Relaxed structures from a DFT study of an O vacancy holding one H in amorphous InGaZnO4 (cooled at 3 K/ps)

They can include metastable forms and reference structures, such as a clean host or a free molecule. Learned potentials proposed many of the starting structures, and made any amorphous part.

A periodic cell (Ga24HIn24O95Zn24, charge +1), relaxed in r2SCAN:
168
Lattice="12.854 0 0 0 12.854 0 0 0 12.854" pbc="T T T"
O 0.262 7.832 0.119
In 6.152 11.836 0.401
O 10.334 0.228 0.505
O 12.687 2.402 0.495
O 5.183 2.738 0.602
Zn 1.349 6.159 0.815
In 11.774 11.558 0.774
O 1.813 12.776 0.767
Ga 11.964 4.061 0.87
Ga 1.792 8.844 1.025
O 10.566 9.929 0.983
O 7.949 10.854 1.04
O 10.325 7.129 1.084
In 3.69 0.88 1.232
In 5.529 6.002 1.242
O 7.401 6.872 1.154
Ga 11.701 8.474 1.185
O 0.386 10.086 1.33
O 7.94 2.619 1.434
Zn 9.713 1.716 1.574
O 2.589 2.679 1.562
Zn 8.657 4.5 1.648
In 7.087 8.89 1.641
O 3.489 5.28 1.705
O 2.94 10.146 1.792
O 10.481 3.59 1.882
O 0.174 5.113 1.89
O 5.565 0.371 2.049
In 0.833 1.599 2.114
O 4.945 7.882 2.132
O 1.801 7.448 2.304
In 6.063 2.557 2.536
O 5.82 10.47 2.454
O 12.537 12.61 2.493
Zn 9.006 10.827 2.698
In 1.463 11.364 2.675
O 6.117 4.715 2.769
Ga 4.323 9.519 2.777
Zn 3.459 6.811 3.019
O 2.445 0.351 3.119
Zn 3.029 3.975 3.138
O 11.886 8.198 3.092
O 8.65 8.884 3.097
In 10.016 7.004 3.224
O 10.196 1.161 3.422
O 8.701 5.394 3.392
Zn 6.121 12.09 3.593
In 0.36 6.31 3.662
O 0.006 2.507 3.805
O 4.29 2.637 3.92
In 11.058 3.571 3.946
Ga 11.393 12.705 3.928
O 7.985 12.093 4.002
Ga 7.004 5.665 4.085
O 10.545 10.992 4.052
O 11.37 5.588 4.258
Ga 3.544 1.007 4.418
O 6.807 2.07 4.392
O 0.556 10.419 4.416
O 3.726 9.447 4.529
Ga 11.613 9.433 4.523
O 1.831 4.704 4.557
O 3.994 6.33 4.743
O 6.762 7.429 4.657
In 8.598 1.343 4.764
O 4.584 12.383 4.803
Zn 8.304 8.515 4.997
O 10.232 7.978 5.205
Zn 1.884 9.115 5.17
Zn 1.176 2.958 5.276
O 1.219 7.362 5.252
Zn 5.651 3.138 5.511
Zn 8.971 11.363 5.497
O 12.156 0.143 5.577
O 9.977 2.861 5.575
O 6.584 4.827 5.674
In 4.952 7.973 5.685
O 2.41 1.483 5.778
Ga 2.481 6.089 5.87
Ga 4.01 11.156 6.045
O 9.256 0.192 6.389
O 11.777 9.82 6.387
In 0.298 11.416 6.449
O 8.602 9.776 6.536
O 5.319 9.965 6.509
Zn 10.962 1.233 6.587
Zn 10.586 6.695 6.612
O 2.282 10.584 6.613
H 0.278 3.097 6.721
O 4.903 2.527 7.139
O 3.491 7.286 7.134
Ga 6.927 5.766 7.196
Ga 3.442 1.468 7.315
O 11.363 5.152 7.37
O 1.567 5.448 7.402
O 6.321 7.57 7.441
In 9.644 3.853 7.516
O 8.72 5.808 7.521
Ga 10.302 9.578 7.487
O 3.908 12.497 7.535
O 7.864 2.593 7.662
Ga 0.101 4.388 7.74
In 6.858 9.73 7.791
Zn 8.147 0.696 7.921
O 11.075 2.278 8.115
O 6.964 11.94 8.238
O 10.265 7.933 8.288
O 2.33 2.301 8.476
O 10.278 11.08 8.509
O 0.561 12.009 8.529
O 5.866 5.056 8.558
Zn 1.792 7.008 8.559
In 6.146 2.921 8.792
In 4.754 6.907 8.795
In 2.382 10.814 8.836
Ga 5.265 12.271 8.851
Zn 8.763 6.909 9.231
O 1.912 8.816 9.177
In 0.703 1.396 9.308
Zn 2.665 3.995 9.504
O 5.175 1.089 9.606
O 0.535 3.885 9.554
O 4.365 10.846 9.599
Zn 8.613 11.381 9.553
O 8.942 0.63 9.716
O 9.764 3.886 9.7
O 3.147 5.888 9.707
O 7.596 9.662 9.679
Ga 10.206 2.04 9.795
Zn 11.291 7.73 9.991
In 11.66 11.467 10.043
O 0.203 6.779 10.081
O 11.797 0.98 10.256
O 7.133 6.935 10.269
O 4.848 8.223 10.469
O 11.97 9.458 10.546
O 2.161 0.469 10.569
O 6.753 3.45 10.701
Ga 3.857 1.201 10.897
Ga 0.333 5.152 10.928
Zn 6.419 5.295 10.853
O 9.896 6.659 10.913
O 3.475 2.985 11.014
In 0.961 8.671 11.044
Ga 6.7 8.666 10.985
Ga 4.028 9.774 11.247
O 2.268 10.578 11.193
O 9.729 11.468 11.224
Ga 9.965 4.771 11.252
Zn 3.457 6.676 11.485
O 9.798 2.12 11.718
Ga 9.141 0.318 11.751
O 12.681 12.025 11.839
Ga 1.676 12.163 11.927
O 11.707 4.663 11.971
O 1.829 5.227 12.065
O 7.372 0.381 12.231
Zn 11.676 1.35 12.179
O 4.925 5.541 12.159
O 5.634 10.026 12.178
O 4.377 0.06 12.282
O 2.81 8.342 12.298
O 8.1 8.596 12.276
In 7.014 2.414 12.395
Zn 9.173 10.166 12.5
O 8.688 5.013 12.583
Ga 8.89 6.93 12.714
In 3.467 3.933 12.848

A periodic cell (Ga24HIn24O95Zn24, charge +1), relaxed in HSE06:
168
Lattice="12.854 0 0 0 12.854 0 0 0 12.854" pbc="T T T"
In 3.447 3.942 0.022
O 0.234 7.863 0.117
In 6.153 11.837 0.383
O 10.328 0.215 0.506
O 12.68 2.37 0.508
O 5.157 2.735 0.632
Zn 1.254 6.187 0.779
In 11.778 11.574 0.79
O 1.839 12.757 0.774
Ga 11.958 4.027 0.865
Ga 1.784 8.843 1.03
O 10.572 9.959 0.989
O 7.926 10.848 1.042
O 7.371 6.911 1.118
O 10.311 7.166 1.091
In 3.692 0.885 1.238
Ga 11.686 8.498 1.195
In 5.529 6.005 1.258
O 0.392 10.106 1.323
O 7.924 2.612 1.4
Zn 9.71 1.706 1.567
O 2.581 2.664 1.569
Zn 8.655 4.487 1.642
O 3.529 5.25 1.734
In 7.089 8.898 1.651
O 2.924 10.12 1.831
O 10.479 3.571 1.889
O 0.155 5.097 1.878
O 5.566 0.363 2.032
In 0.835 1.6 2.128
O 4.93 7.867 2.143
O 1.782 7.424 2.281
O 5.813 10.447 2.449
In 6.071 2.562 2.542
O 12.545 12.613 2.5
Zn 8.992 10.832 2.707
In 1.465 11.369 2.67
O 6.162 4.715 2.756
Ga 4.324 9.499 2.787
Zn 3.442 6.797 3.011
O 2.436 0.352 3.123
O 11.882 8.213 3.093
O 8.641 8.889 3.099
Zn 3.048 3.958 3.153
In 10.031 7.01 3.223
O 10.189 1.13 3.417
O 8.705 5.427 3.37
Zn 6.113 12.076 3.573
In 0.37 6.288 3.65
O 12.851 2.508 3.809
O 4.311 2.616 3.916
In 11.061 3.578 3.943
Ga 11.4 12.698 3.934
O 7.976 12.087 4.004
Ga 7.018 5.668 4.088
O 10.548 10.993 4.059
O 11.38 5.586 4.219
Ga 3.546 0.998 4.414
O 6.835 2.084 4.38
O 0.559 10.427 4.414
O 1.829 4.703 4.549
O 3.741 9.427 4.538
Ga 11.609 9.435 4.523
In 8.607 1.335 4.747
O 3.979 6.339 4.747
O 6.759 7.423 4.674
O 4.574 12.368 4.786
Zn 8.306 8.509 4.995
Zn 1.891 9.119 5.147
O 1.223 7.363 5.22
O 10.231 7.969 5.203
Zn 1.172 2.965 5.28
Zn 5.687 3.129 5.526
Zn 8.971 11.372 5.498
O 12.153 0.129 5.587
O 9.968 2.867 5.55
O 6.599 4.834 5.676
In 4.949 7.962 5.692
O 2.433 1.506 5.775
Ga 2.472 6.099 5.864
Ga 4.021 11.16 6.05
O 9.24 0.206 6.381
O 11.776 9.824 6.383
In 0.303 11.405 6.436
O 8.604 9.781 6.537
O 5.314 9.958 6.52
Zn 10.949 1.246 6.567
Zn 10.568 6.704 6.641
O 2.289 10.596 6.609
H 0.28 3.083 6.75
O 3.499 7.276 7.14
O 4.91 2.552 7.155
Ga 6.925 5.771 7.2
Ga 3.458 1.486 7.31
O 11.354 5.136 7.345
O 1.544 5.468 7.38
O 6.315 7.568 7.447
In 9.634 3.852 7.52
O 8.714 5.804 7.534
Ga 10.303 9.585 7.486
O 3.935 12.519 7.508
O 7.852 2.607 7.679
Ga 0.096 4.399 7.747
In 6.859 9.735 7.779
Zn 8.15 0.707 7.927
O 11.026 2.291 8.096
O 6.957 11.944 8.245
O 10.268 7.946 8.291
O 2.33 2.275 8.489
O 10.284 11.075 8.517
O 0.593 11.986 8.512
O 5.872 5.062 8.564
Zn 1.799 6.994 8.571
In 6.15 2.937 8.806
In 4.753 6.901 8.795
In 2.38 10.777 8.816
Ga 5.257 12.283 8.843
Zn 8.765 6.899 9.246
O 1.915 8.808 9.185
In 0.753 1.29 9.28
O 0.546 3.924 9.549
Zn 2.644 3.98 9.544
O 5.164 1.098 9.605
O 4.338 10.865 9.583
Zn 8.609 11.382 9.551
O 8.95 0.638 9.716
O 9.761 3.89 9.713
O 3.157 5.883 9.71
O 7.578 9.664 9.661
Ga 10.223 2.042 9.785
Zn 11.297 7.753 9.995
O 0.205 6.798 10.103
In 11.643 11.471 10.057
O 11.832 0.948 10.187
O 7.133 6.929 10.287
O 4.849 8.227 10.46
O 11.996 9.48 10.54
O 2.174 0.453 10.595
O 6.725 3.439 10.729
Ga 3.857 1.205 10.904
Ga 0.333 5.163 10.928
Zn 6.411 5.294 10.885
O 9.91 6.668 10.911
In 0.968 8.679 11.045
Ga 6.704 8.667 10.976
O 3.458 2.98 11.054
Ga 4.03 9.779 11.225
O 2.269 10.572 11.199
O 9.725 11.475 11.22
Ga 9.977 4.787 11.254
Zn 3.458 6.672 11.491
Ga 9.156 0.333 11.743
O 9.888 2.091 11.693
Ga 1.676 12.146 11.941
O 12.674 12.06 11.855
O 11.716 4.663 11.977
Zn 11.725 1.306 12.144
O 1.824 5.235 12.073
O 7.387 0.38 12.226
O 4.916 5.539 12.186
O 8.115 8.61 12.248
O 5.627 10.047 12.152
O 4.407 0.095 12.293
O 2.786 8.336 12.297
In 6.931 2.373 12.404
Zn 9.171 10.184 12.514
O 8.713 5.042 12.59
Ga 8.89 6.95 12.713

A periodic cell (Ga24HIn24O95Zn24, net moment 1 μB), relaxed in r2SCAN:
168
Lattice="12.854 0 0 0 12.854 0 0 0 12.854" pbc="T T T"
In 3.414 3.978 0.001
O 0.215 7.85 0.11
In 6.091 11.889 0.392
O 10.282 0.25 0.48
O 12.565 2.375 0.532
O 5.128 2.804 0.658
In 11.734 11.598 0.744
Ga 11.914 4.068 0.849
Zn 1.258 6.181 0.781
O 1.782 12.788 0.768
Ga 1.754 8.86 1.021
O 10.514 9.981 0.983
O 7.896 10.894 1.021
O 7.36 6.915 1.127
O 10.297 7.184 1.075
In 5.5 6.023 1.246
Ga 11.668 8.533 1.18
In 3.642 0.96 1.256
O 0.337 10.099 1.306
Zn 9.711 1.776 1.508
O 7.891 2.65 1.471
O 2.457 2.718 1.482
In 7.044 8.93 1.614
Zn 8.599 4.537 1.668
O 3.463 5.3 1.706
O 2.896 10.158 1.787
O 10.431 3.641 1.885
O 0.124 5.118 1.876
O 5.53 0.393 2.024
In 0.765 1.619 2.14
O 4.903 7.905 2.108
O 1.759 7.453 2.282
O 5.78 10.489 2.449
O 12.497 12.609 2.466
In 6.008 2.624 2.607
Zn 8.98 10.834 2.661
In 1.425 11.385 2.657
O 6.108 4.772 2.791
Ga 4.286 9.536 2.766
Zn 3.422 6.828 3.007
O 2.346 0.375 3.144
Zn 2.949 3.976 3.107
O 11.856 8.235 3.083
O 8.603 8.901 3.079
In 9.984 7.05 3.209
O 10.201 1.141 3.339
O 8.662 5.457 3.396
In 0.334 6.344 3.646
Zn 6.074 12.121 3.571
O 4.176 2.575 3.676
O 12.827 2.55 3.854
In 11.033 3.63 3.944
Ga 11.348 12.665 3.888
O 10.489 10.976 4.038
O 7.949 12.087 3.972
Ga 6.971 5.724 4.112
O 11.339 5.645 4.24
Ga 3.493 1.055 4.401
O 6.788 2.031 4.428
O 0.516 10.448 4.414
O 1.788 4.769 4.522
O 3.691 9.458 4.508
Ga 11.59 9.452 4.528
In 8.621 1.302 4.646
O 3.976 6.383 4.734
O 6.718 7.488 4.666
O 4.529 12.421 4.768
Zn 8.273 8.556 4.986
O 1.186 7.414 5.238
O 10.194 8.009 5.201
Zn 1.86 9.168 5.163
Zn 1.113 3.049 5.345
O 12.076 0.099 5.534
O 9.883 2.898 5.499
Zn 8.924 11.385 5.496
O 6.672 4.909 5.733
In 4.912 8.038 5.678
O 2.424 1.625 5.779
Ga 2.461 6.145 5.84
Zn 6.319 3.031 5.955
Ga 3.989 11.251 6.07
O 9.205 0.23 6.355
O 11.741 9.836 6.387
O 8.563 9.801 6.537
O 5.289 10.032 6.491
In 0.255 11.444 6.484
Zn 10.978 1.248 6.564
Zn 10.573 6.735 6.608
O 2.272 10.639 6.606
O 3.454 7.349 7.119
O 4.948 2.614 7.183
Ga 3.469 1.589 7.295
O 11.337 5.151 7.304
Ga 6.905 5.868 7.259
H 0.236 1.335 7.383
O 1.559 5.483 7.361
In 9.556 3.911 7.469
O 6.273 7.647 7.462
Ga 10.265 9.616 7.489
O 3.918 12.598 7.507
O 7.676 2.686 7.566
Ga 0.098 4.385 7.642
O 8.705 5.879 7.556
In 6.816 9.8 7.792
Zn 8.127 0.785 7.881
O 10.748 2.303 8.048
O 6.926 12.002 8.206
O 10.262 7.971 8.295
O 10.226 11.122 8.499
O 2.524 2.357 8.608
O 5.844 5.137 8.617
Zn 1.722 6.995 8.571
O 0.496 11.747 8.593
In 4.683 6.98 8.791
In 2.354 10.761 8.836
Ga 5.231 12.328 8.847
In 6.047 2.973 8.925
In 0.692 1.385 9.091
O 1.949 8.77 9.227
Zn 8.769 6.948 9.262
O 0.513 3.923 9.482
Zn 2.674 4.045 9.514
Zn 8.563 11.476 9.529
O 4.336 10.878 9.571
O 8.819 0.716 9.712
O 5.184 1.102 9.683
O 9.676 3.944 9.694
O 3.108 5.932 9.712
O 7.551 9.743 9.682
Ga 10.142 2.089 9.796
Zn 11.261 7.774 10.017
In 11.637 11.496 10.022
O 0.159 6.805 10.069
O 11.757 1.027 10.164
O 7.142 6.997 10.292
O 2.074 0.515 10.528
O 4.829 8.267 10.476
O 11.925 9.49 10.606
O 6.763 3.52 10.764
Ga 3.761 1.25 10.862
Ga 0.289 5.152 10.876
Zn 6.391 5.371 10.867
O 9.882 6.69 10.937
O 3.521 3.051 11.035
Ga 6.68 8.722 10.98
In 0.925 8.696 11.053
Ga 3.992 9.81 11.248
O 2.239 10.612 11.202
O 9.689 11.532 11.195
Ga 9.917 4.787 11.26
Zn 3.413 6.707 11.492
O 9.793 2.162 11.715
Ga 9.1 0.377 11.752
O 12.641 12.104 11.827
O 11.677 4.664 11.945
Ga 1.649 12.219 11.91
O 1.774 5.253 12.04
Zn 11.711 1.335 12.083
O 7.332 0.427 12.24
O 4.891 5.593 12.159
O 5.592 10.077 12.176
O 4.297 0.137 12.282
O 2.773 8.367 12.3
O 8.08 8.651 12.272
In 6.913 2.435 12.449
Zn 9.133 10.237 12.478
O 8.668 5.056 12.606
Ga 8.864 6.974 12.709

A periodic cell (Ga24HIn24O95Zn24, net moment 1 μB), relaxed in HSE06:
168
Lattice="12.854 0 0 0 12.854 0 0 0 12.854" pbc="T T T"
In 3.401 3.983 0.026
O 0.188 7.881 0.112
In 6.093 11.893 0.362
O 10.278 0.238 0.481
O 12.57 2.357 0.54
O 5.115 2.798 0.674
Zn 1.179 6.207 0.756
In 11.742 11.612 0.751
O 1.805 12.774 0.766
Ga 11.91 4.042 0.853
Ga 1.745 8.858 1.03
O 10.52 10.012 0.993
O 7.871 10.889 1.024
O 7.328 6.952 1.092
O 10.28 7.219 1.084
In 3.647 0.96 1.247
Ga 11.654 8.556 1.195
In 5.496 6.028 1.259
O 0.339 10.111 1.311
O 7.877 2.645 1.442
Zn 9.702 1.759 1.514
O 2.458 2.7 1.485
In 7.049 8.936 1.628
Zn 8.606 4.523 1.662
O 3.495 5.271 1.73
O 2.878 10.135 1.827
O 10.433 3.618 1.897
O 0.105 5.112 1.868
O 5.525 0.368 1.996
In 0.771 1.615 2.145
O 4.879 7.884 2.116
O 1.74 7.432 2.268
O 5.776 10.45 2.46
O 12.502 12.611 2.47
In 6.016 2.632 2.605
Zn 8.966 10.842 2.669
In 1.423 11.387 2.655
O 6.136 4.774 2.782
Ga 4.282 9.51 2.778
Zn 3.404 6.81 3.007
O 2.333 0.37 3.145
Zn 2.97 3.959 3.12
O 11.848 8.248 3.089
O 8.6 8.907 3.082
In 9.996 7.054 3.211
O 10.188 1.111 3.343
O 8.661 5.487 3.372
Zn 6.065 12.096 3.545
In 0.342 6.324 3.641
O 4.191 2.543 3.658
O 12.821 2.546 3.847
In 11.041 3.632 3.945
Ga 11.358 12.662 3.895
O 10.491 10.981 4.047
O 7.937 12.088 3.977
Ga 6.981 5.729 4.112
O 11.347 5.639 4.206
Ga 3.493 1.037 4.392
O 6.819 2.07 4.416
O 0.515 10.454 4.417
O 1.787 4.765 4.514
O 3.698 9.424 4.517
Ga 11.584 9.457 4.528
In 8.621 1.296 4.642
O 3.963 6.38 4.743
O 6.711 7.485 4.676
O 4.517 12.398 4.748
Zn 8.271 8.552 4.984
Zn 1.861 9.171 5.148
O 1.189 7.411 5.215
O 10.188 7.997 5.201
Zn 1.115 3.044 5.338
O 12.077 0.092 5.543
O 9.893 2.894 5.489
Zn 8.928 11.393 5.493
O 6.692 4.921 5.735
In 4.907 8.024 5.686
O 2.458 1.649 5.771
Ga 2.452 6.148 5.839
Zn 6.334 3.043 5.959
Ga 3.998 11.259 6.082
O 9.195 0.241 6.348
O 11.734 9.839 6.384
Zn 10.964 1.27 6.54
O 8.561 9.808 6.537
O 5.279 10.024 6.502
In 0.251 11.436 6.478
Zn 10.55 6.744 6.64
O 2.274 10.66 6.608
O 3.462 7.339 7.127
O 4.963 2.639 7.194
Ga 3.486 1.615 7.292
O 11.33 5.143 7.29
O 1.538 5.497 7.348
Ga 6.906 5.871 7.266
H 0.276 1.331 7.364
In 9.565 3.909 7.485
O 6.269 7.644 7.467
Ga 10.262 9.62 7.488
O 3.952 12.629 7.477
O 7.686 2.692 7.578
O 8.702 5.867 7.578
Ga 0.09 4.398 7.659
In 6.814 9.806 7.779
Zn 8.134 0.785 7.889
O 10.76 2.309 8.045
O 6.921 12.003 8.217
O 10.257 7.982 8.299
O 10.233 11.113 8.508
O 2.534 2.34 8.624
O 5.849 5.142 8.624
Zn 1.73 6.986 8.585
O 0.499 11.735 8.581
In 4.683 6.976 8.793
In 2.337 10.737 8.824
Ga 5.225 12.343 8.837
In 6.064 2.983 8.926
In 0.715 1.328 9.066
O 1.947 8.769 9.236
Zn 8.765 6.944 9.279
O 0.519 3.956 9.485
Zn 2.657 4.034 9.543
O 4.305 10.901 9.547
Zn 8.566 11.465 9.532
O 8.841 0.717 9.708
O 5.174 1.117 9.674
O 9.693 3.939 9.709
O 3.119 5.931 9.715
O 7.534 9.737 9.662
Ga 10.172 2.082 9.792
Zn 11.267 7.789 10.017
In 11.637 11.499 10.025
O 11.788 1.006 10.141
O 0.162 6.817 10.09
O 7.137 6.99 10.312
O 2.073 0.505 10.532
O 4.83 8.277 10.464
O 11.949 9.504 10.589
O 6.737 3.509 10.782
Ga 3.75 1.26 10.852
Ga 0.29 5.163 10.885
Zn 6.373 5.367 10.887
O 9.892 6.697 10.934
Ga 6.683 8.723 10.973
O 3.489 3.049 11.071
In 0.929 8.704 11.057
Ga 3.995 9.824 11.214
O 2.245 10.61 11.201
O 9.688 11.534 11.193
Ga 9.93 4.801 11.263
Zn 3.407 6.704 11.501
Ga 9.114 0.383 11.741
O 9.848 2.139 11.7
O 12.642 12.104 11.835
Ga 1.65 12.211 11.91
O 11.684 4.664 11.955
Zn 11.73 1.322 12.071
O 1.77 5.263 12.052
O 5.584 10.104 12.144
O 7.344 0.427 12.228
O 4.88 5.592 12.183
O 8.092 8.664 12.248
O 4.314 0.168 12.274
O 2.744 8.363 12.302
In 6.859 2.404 12.45
Zn 9.131 10.252 12.495
O 8.693 5.081 12.614
Ga 8.861 6.993 12.709

A periodic cell (Ga24HIn24O95Zn24, charge -1), relaxed in r2SCAN:
168
Lattice="12.854 0 0 0 12.854 0 0 0 12.854" pbc="T T T"
O 0.221 7.841 0.13
In 6.094 11.903 0.372
O 10.301 0.257 0.468
O 12.56 2.379 0.534
O 5.184 2.83 0.624
In 11.751 11.594 0.737
O 1.764 12.786 0.747
Zn 1.281 6.169 0.777
Ga 11.916 4.074 0.854
Ga 1.759 8.854 1.03
O 10.518 9.989 0.993
O 7.898 10.906 1.015
O 7.354 6.918 1.121
O 10.289 7.188 1.079
In 3.641 0.944 1.237
In 5.498 6.02 1.238
Ga 11.666 8.531 1.183
O 0.34 10.092 1.312
O 2.475 2.708 1.446
Zn 9.73 1.783 1.511
O 7.913 2.649 1.496
In 7.049 8.934 1.612
Zn 8.614 4.537 1.707
O 3.465 5.291 1.694
O 2.901 10.161 1.781
O 10.446 3.645 1.908
O 0.126 5.127 1.866
O 5.531 0.391 2.006
In 0.784 1.608 2.118
O 4.903 7.901 2.111
O 1.774 7.447 2.28
O 5.785 10.482 2.45
O 12.502 12.603 2.462
In 6.004 2.633 2.587
Zn 8.986 10.839 2.655
In 1.428 11.379 2.662
O 6.109 4.784 2.795
Ga 4.287 9.532 2.763
Zn 3.427 6.802 3.013
O 2.371 0.362 3.113
Zn 2.912 3.969 3.113
O 11.854 8.246 3.087
O 8.608 8.909 3.077
In 9.996 7.05 3.22
O 10.213 1.139 3.337
O 8.652 5.48 3.414
O 4.17 2.576 3.641
In 0.353 6.337 3.646
Zn 6.074 12.12 3.557
O 0.021 2.54 3.819
Ga 11.362 12.665 3.889
In 11.093 3.616 3.961
O 10.488 10.984 4.035
O 7.949 12.098 3.962
Ga 6.957 5.739 4.123
O 11.349 5.643 4.23
Ga 3.488 1.065 4.386
O 6.8 2.065 4.412
O 0.514 10.476 4.422
O 1.786 4.813 4.487
O 3.69 9.487 4.503
Ga 11.609 9.471 4.526
In 8.624 1.314 4.63
O 3.985 6.397 4.744
O 6.718 7.509 4.662
O 4.538 12.434 4.751
Zn 8.281 8.561 4.987
O 1.177 7.455 5.221
O 10.193 8.004 5.212
Zn 1.86 9.2 5.183
O 12.071 0.116 5.538
O 9.898 2.901 5.498
Zn 0.989 3.035 5.462
Zn 8.924 11.394 5.489
O 6.65 4.935 5.749
In 4.918 8.063 5.665
O 2.42 1.619 5.756
Ga 2.447 6.182 5.837
Zn 6.347 3.046 5.957
Ga 3.998 11.268 6.059
O 9.193 0.242 6.347
O 11.726 9.859 6.376
Zn 10.967 1.275 6.542
O 8.562 9.811 6.534
O 5.313 10.057 6.468
In 0.241 11.483 6.547
Zn 10.6 6.745 6.616
O 2.28 10.661 6.605
O 3.444 7.43 7.084
O 4.97 2.589 7.162
Ga 3.464 1.588 7.263
O 1.521 5.555 7.344
Ga 6.882 5.876 7.291
Ga 0.12 4.295 7.362
O 11.346 5.194 7.351
In 9.602 3.933 7.487
O 6.261 7.662 7.476
Ga 10.264 9.619 7.486
O 3.941 12.607 7.486
H 0.392 0.83 7.585
O 7.693 2.707 7.573
O 8.679 5.873 7.587
In 6.817 9.805 7.793
Zn 8.122 0.799 7.877
O 10.785 2.293 8.056
O 6.929 12.009 8.21
O 10.258 7.984 8.312
O 10.215 11.118 8.508
O 2.577 2.378 8.599
O 5.79 5.157 8.633
Zn 1.621 6.963 8.606
O 0.431 11.414 8.643
In 4.612 7.036 8.765
In 2.359 10.68 8.828
Ga 5.225 12.328 8.837
In 6.032 2.97 8.917
In 0.661 1.629 9.145
Zn 8.77 6.944 9.27
O 2.013 8.692 9.299
O 0.544 3.879 9.465
Zn 2.692 4.071 9.476
Zn 8.557 11.482 9.527
O 4.338 10.863 9.552
O 8.821 0.715 9.708
O 5.191 1.095 9.684
O 9.686 3.932 9.702
O 3.095 5.942 9.707
O 7.545 9.75 9.687
Ga 10.137 2.086 9.803
Zn 11.25 7.741 10.035
In 11.64 11.438 10.032
O 0.142 6.78 10.105
O 11.748 1.083 10.207
O 7.161 6.999 10.318
O 2.042 0.573 10.527
O 4.837 8.271 10.48
O 6.775 3.544 10.737
O 11.878 9.442 10.699
Ga 3.75 1.265 10.841
Zn 6.322 5.385 10.804
Ga 0.291 5.097 10.854
O 3.554 3.072 11.007
O 9.869 6.664 10.955
Ga 6.683 8.72 10.981
In 0.91 8.69 11.078
O 2.245 10.618 11.201
O 9.682 11.53 11.197
Ga 9.908 4.763 11.277
Ga 3.988 9.805 11.253
Zn 3.385 6.703 11.487
O 9.709 2.182 11.741
Ga 9.093 0.371 11.753
O 12.636 12.084 11.809
O 11.675 4.636 11.94
Ga 1.643 12.238 11.876
O 1.774 5.237 12.033
Zn 11.688 1.345 12.103
O 4.88 5.61 12.148
O 7.328 0.449 12.24
O 5.59 10.086 12.176
O 4.279 0.134 12.26
O 2.776 8.369 12.31
O 8.082 8.654 12.279
In 7.005 2.49 12.435
Zn 9.142 10.232 12.481
O 8.678 5.033 12.64
Ga 8.854 6.962 12.71
In 3.441 3.972 12.838
